Relaxed crystal structures

Tl2SnS3 (Cmcm), relaxed in PBE:
{"group": "Cmcm", "cell": {"a": 3.911, "b": 24.039, "c": 7.563}, "sites": [["Tl", "4c", 0, 0.0137, 0.25], ["Tl", "4c", 0, 0.8434, 0.25], ["Sn", "4c", 0, 0.6494, 0.25], ["S", "4c", 0, 0.2135, 0.25], ["S", "8f", 0, 0.4115, 0.0009]]}

Pb2SnS4 (Pbam), relaxed in r2SCAN:
{"group": "Pbam", "cell": {"a": 8.051, "b": 11.576, "c": 3.94}, "sites": [["Sn", "2a", 0, 0, 0], ["Pb", "4h", 0.1086, 0.3006, 0.5], ["S", "4h", 0.1959, 0.0673, 0.5], ["S", "4g", 0.371, 0.302, 0]]}

Sr2SnS4 (Pbam), relaxed in r2SCAN:
{"group": "Pbam", "cell": {"a": 7.415, "b": 11.707, "c": 4.089}, "sites": [["Sn", "2a", 0, 0, 0], ["Sr", "4h", 0.0896, 0.3186, 0.5], ["S", "4h", 0.2222, 0.0547, 0.5], ["S", "4g", 0.3753, 0.3035, 0]]}
